Relaxed structures from a DFT study of gaseous Nb(NtBu)H3; name: (tert-butylimido)trihydridoniobium

They can include metastable forms and fragments. An ion may have rearranged or come apart. Learned potentials proposed many of the starting structures.

The neutral form of Nb(NtBu)H3 (4 C, 12 H, 1 N and 1 Nb atoms, singlet), relaxed in ωB97X-D3(BJ):
18
pbc="F F F"
Nb 1.948 1.707 -0.761
C 0.211 -1.721 0.012
C -0.333 -0.292 0.13
C -1.537 -0.09 -0.8
C -0.708 0.028 1.582
N 0.713 0.625 -0.279
H -0.558 -2.45 0.315
H 1.092 -1.852 0.658
H 0.506 -1.935 -1.027
H -1.253 -0.292 -1.844
H -1.904 0.946 -0.732
H -2.355 -0.772 -0.519
H -1.07 1.065 1.666
H -1.503 -0.65 1.931
H 0.167 -0.089 2.24
H 2.229 1.18 -2.442
H 3.227 1.314 0.418
H 1.129 3.278 -0.549

The cation of Nb(NtBu)H3 (4 C, 12 H, 1 N and 1 Nb atoms, charge +1, doublet), relaxed in ωB97X-D3(BJ):
18
pbc="F F F"
Nb 2.299 0.408 -0.496
C 0.477 -1.275 -0.153
C -0.38 -0.009 0.077
C -1.461 0.113 -0.998
C -0.97 -0.016 1.488
N 0.605 1.083 -0.063
H -0.121 -2.197 -0.146
H 1.239 -1.435 0.645
H 0.948 -1.31 -1.171
H -1.023 0.107 -2.008
H -2.017 1.054 -0.872
H -2.179 -0.717 -0.919
H -1.534 0.911 1.667
H -1.664 -0.861 1.611
H -0.18 -0.092 2.251
H 3.123 0.894 0.961
H 2.574 1.314 -1.962
H 0.265 2.029 0.088

The anion of Nb(NtBu)H3 (4 C, 12 H, 1 N and 1 Nb atoms, charge -1, doublet), relaxed in ωB97X-D3(BJ):
18
pbc="F F F"
Nb 1.906 1.782 -0.732
C 0.223 -1.662 -0.032
C -0.389 -0.261 0.154
C -1.635 -0.123 -0.739
C -0.789 -0.067 1.628
N 0.573 0.735 -0.212
H -0.492 -2.46 0.24
H 1.124 -1.758 0.594
H 0.53 -1.794 -1.081
H -1.348 -0.244 -1.796
H -2.073 0.881 -0.619
H -2.402 -0.88 -0.488
H -1.219 0.938 1.77
H -1.531 -0.821 1.951
H 0.103 -0.149 2.269
H 2.452 1.049 -2.313
H 3.408 1.176 0.135
H 1.559 3.658 -0.729
